Relaxed structures from a DFT study of Ru (P63/mmc); under a constant hydrostatic pressure of 8 GPa, in tension along [2-1-10]

They can include metastable forms, forms that only their symmetry keeps from distorting, and reference structures, such as a clean host or a free molecule. Many lattices were held, and may come from another functional.

The crystal (Ru), relaxed in r2SCAN with its tensile strain held at 1% and its other strains free, under a hydrostatic pressure of 8 GPa:
{"group": "Cmcm", "cell": {"a": 2.71, "b": 4.634, "c": 4.223}, "sites": [["Ru", "4c", 0, 0.1672, 0.25]]}

The crystal (Ru), relaxed in r2SCAN with its tensile strain held at 2.5% and its other strains free, under a hydrostatic pressure of 8 GPa:
{"group": "Cmcm", "cell": {"a": 2.75, "b": 4.615, "c": 4.21}, "sites": [["Ru", "4c", 0, 0.1681, 0.75]]}

The crystal (Ru), relaxed in r2SCAN with its tensile strain held at 5% and its other strains free, under a hydrostatic pressure of 8 GPa:
{"group": "Cmcm", "cell": {"a": 2.817, "b": 4.586, "c": 4.188}, "sites": [["Ru", "4c", 0, 0.1691, 0.75]]}

The crystal (Ru), relaxed in r2SCAN with its tensile strain held at 7.5% and its other strains free, under a hydrostatic pressure of 8 GPa:
{"group": "Cmcm", "cell": {"a": 2.884, "b": 4.552, "c": 4.165}, "sites": [["Ru", "4c", 0, 0.1707, 0.75]]}

The crystal (Ru), relaxed in r2SCAN with its tensile strain held at 10% and its other strains free, under a hydrostatic pressure of 8 GPa:
{"group": "Cmcm", "cell": {"a": 2.951, "b": 4.519, "c": 4.14}, "sites": [["Ru", "4c", 0, 0.1723, 0.75]]}

The crystal (Ru), relaxed in r2SCAN with its tensile strain held at 15% and its other strains free, under a hydrostatic pressure of 8 GPa:
{"group": "Cmcm", "cell": {"a": 3.085, "b": 4.437, "c": 4.071}, "sites": [["Ru", "4c", 0, 0.1768, 0.75]]}

The crystal (Ru), relaxed in r2SCAN with its tensile strain held at 13.75% and its other strains free, under a hydrostatic pressure of 8 GPa:
{"group": "Cmcm", "cell": {"a": 3.052, "b": 4.461, "c": 4.091}, "sites": [["Ru", "4c", 0, 0.1752, 0.75]]}

The crystal (Ru), relaxed in r2SCAN with its tensile strain held at 12.5% and its other strains free, under a hydrostatic pressure of 8 GPa:
{"group": "Cmcm", "cell": {"a": 3.018, "b": 4.481, "c": 4.108}, "sites": [["Ru", "4c", 0, 0.1741, 0.75]]}

The crystal (Ru), relaxed in PBEsol with its tensile strain held at 1% and its other strains free, under a hydrostatic pressure of 8 GPa:
{"group": "Cmcm", "cell": {"a": 2.698, "b": 4.614, "c": 4.21}, "sites": [["Ru", "4c", 0, 0.3328, 0.25]]}

The crystal (Ru), relaxed in PBEsol with its tensile strain held at 2.5% and its other strains free, under a hydrostatic pressure of 8 GPa:
{"group": "Cmcm", "cell": {"a": 2.738, "b": 4.595, "c": 4.197}, "sites": [["Ru", "4c", 0, 0.3319, 0.25]]}

The crystal (Ru), relaxed in PBEsol with its tensile strain held at 5% and its other strains free, under a hydrostatic pressure of 8 GPa:
{"group": "Cmcm", "cell": {"a": 2.805, "b": 4.565, "c": 4.175}, "sites": [["Ru", "4c", 0, 0.3308, 0.25]]}

The crystal (Ru), relaxed in PBEsol with its tensile strain held at 7.5% and its other strains free, under a hydrostatic pressure of 8 GPa:
{"group": "Cmcm", "cell": {"a": 2.872, "b": 4.532, "c": 4.152}, "sites": [["Ru", "4c", 0, 0.3292, 0.25]]}

The crystal (Ru), relaxed in PBEsol with its tensile strain held at 10% and its other strains free, under a hydrostatic pressure of 8 GPa:
{"group": "Cmcm", "cell": {"a": 2.939, "b": 4.498, "c": 4.128}, "sites": [["Ru", "4c", 0, 0.3276, 0.25]]}

The crystal (Ru), relaxed in PBEsol with its tensile strain held at 15% and its other strains free, under a hydrostatic pressure of 8 GPa:
{"group": "Cmcm", "cell": {"a": 3.072, "b": 4.415, "c": 4.06}, "sites": [["Ru", "4c", 0, 0.3229, 0.25]]}

The crystal (Ru), relaxed in PBEsol with its tensile strain held at 13.75% and its other strains free, under a hydrostatic pressure of 8 GPa:
{"group": "Cmcm", "cell": {"a": 3.039, "b": 4.44, "c": 4.08}, "sites": [["Ru", "4c", 0, 0.3245, 0.25]]}

The crystal (Ru), relaxed in PBEsol with its tensile strain held at 12.5% and its other strains free, under a hydrostatic pressure of 8 GPa:
{"group": "Cmcm", "cell": {"a": 3.005, "b": 4.461, "c": 4.096}, "sites": [["Ru", "4c", 0, 0.3257, 0.25]]}

The crystal (Ru), relaxed in RPBE with its tensile strain held at 1% and its other strains free, under a hydrostatic pressure of 8 GPa:
{"group": "Cmcm", "cell": {"a": 2.738, "b": 4.683, "c": 4.269}, "sites": [["Ru", "4c", 0, 0.3328, 0.25]]}

The crystal (Ru), relaxed in RPBE with its tensile strain held at 2.5% and its other strains free, under a hydrostatic pressure of 8 GPa:
{"group": "Cmcm", "cell": {"a": 2.779, "b": 4.664, "c": 4.256}, "sites": [["Ru", "4c", 0, 0.332, 0.25]]}

The crystal (Ru), relaxed in RPBE with its tensile strain held at 5% and its other strains free, under a hydrostatic pressure of 8 GPa:
{"group": "Cmcm", "cell": {"a": 2.846, "b": 4.634, "c": 4.235}, "sites": [["Ru", "4c", 0, 0.1691, 0.25]]}

The crystal (Ru), relaxed in RPBE with its tensile strain held at 7.5% and its other strains free, under a hydrostatic pressure of 8 GPa:
{"group": "Cmcm", "cell": {"a": 2.914, "b": 4.601, "c": 4.211}, "sites": [["Ru", "4c", 0, 0.3295, 0.25]]}

The crystal (Ru), relaxed in RPBE with its tensile strain held at 10% and its other strains free, under a hydrostatic pressure of 8 GPa:
{"group": "Cmcm", "cell": {"a": 2.982, "b": 4.567, "c": 4.186}, "sites": [["Ru", "4c", 0, 0.3279, 0.25]]}

The crystal (Ru), relaxed in RPBE with its tensile strain held at 15% and its other strains free, under a hydrostatic pressure of 8 GPa:
{"group": "Cmcm", "cell": {"a": 3.117, "b": 4.483, "c": 4.118}, "sites": [["Ru", "4c", 0, 0.1766, 0.75]]}

The crystal (Ru), relaxed in RPBE with its tensile strain held at 13.75% and its other strains free, under a hydrostatic pressure of 8 GPa:
{"group": "Cmcm", "cell": {"a": 3.084, "b": 4.508, "c": 4.137}, "sites": [["Ru", "4c", 0, 0.3249, 0.25]]}

The crystal (Ru), relaxed in RPBE with its tensile strain held at 12.5% and its other strains free, under a hydrostatic pressure of 8 GPa:
{"group": "Cmcm", "cell": {"a": 3.05, "b": 4.529, "c": 4.154}, "sites": [["Ru", "4c", 0, 0.326, 0.25]]}
